Relaxed structures: I4/mmm TaNi2(110) on Fm-3m K2O(111)

1 cell of TaNi2(110) on 1 of K2O(111), with [1-11] along [10-1]; the film is strained by +1.0% and −0.7% in the plane and +0.2% along its normal. The learned potential PET-MAD placed the film on the substrate, for up to three pairs of terminations. DFT then relaxed up to 6 Å on each side of the interface, with the rest of the substrate held and the rest of the film rigid, and the same atoms of each slab alone.

The interface (10 K, 12 Ni, 5 O and 6 Ta atoms), relaxed in r2SCAN+rVV10:
33
Lattice="4.477 0 0 -2.2385 3.8772 0 0 0 43.2" pbc="T T F"
K 2.24 1.284 7.047
O 0 2.579 8.094
K -2.235 3.873 9.001
K -0.002 2.581 10.826
O -2.236 3.875 11.74
K 2.239 1.292 12.636
K 0 0 14.463
O 2.239 1.292 15.377
K 0 2.585 16.291
K 2.239 1.292 18.119
O 0.001 2.575 19.195
K 2.239 3.862 19.9
K -0.007 2.542 21.898
K 2.229 1.248 22.749
O 2.234 3.826 22.86
Ta 2.213 3.821 24.868
Ni -0.007 2.573 25.283
Ni 2.235 1.282 25.371
Ni -1.379 2.866 27.328
Ni 3.145 0.243 27.356
Ta 0.882 1.585 27.378
Ni 2.005 0.913 29.576
Ni -0.24 2.208 29.578
Ta 2.002 3.492 29.559
Ni 3.104 0.219 31.785
Ta 0.861 1.521 31.784
Ni -1.381 2.823 31.784
Ni 1.959 0.878 34.009
Ni -0.246 2.15 34.01
Ta 1.977 3.455 33.992
Ni 3.117 0.219 36.118
Ni -1.397 2.828 36.119
Ta 0.859 1.522 36.171

The strained slab of I4/mmm TaNi2(110) alone (12 Ni and 6 Ta atoms), relaxed in r2SCAN+rVV10:
18
Lattice="4.477 0 0 -2.2385 3.8772 0 0 0 24" pbc="T T F"
Ta 1.982 3.449 6.465
Ni 1.972 0.878 6.572
Ni -0.24 2.155 6.572
Ni 3.099 0.156 8.651
Ta 0.847 1.484 8.685
Ni -1.429 2.77 8.652
Ni 2.013 0.908 10.894
Ni -0.235 2.206 10.894
Ta 1.994 3.47 10.893
Ni 3.098 0.195 13.104
Ta 0.854 1.497 13.103
Ni -1.388 2.799 13.102
Ni 1.953 0.855 15.328
Ni -0.253 2.126 15.329
Ta 1.971 3.431 15.31
Ni 3.111 0.195 17.436
Ni -1.403 2.804 17.438
Ta 0.853 1.498 17.49
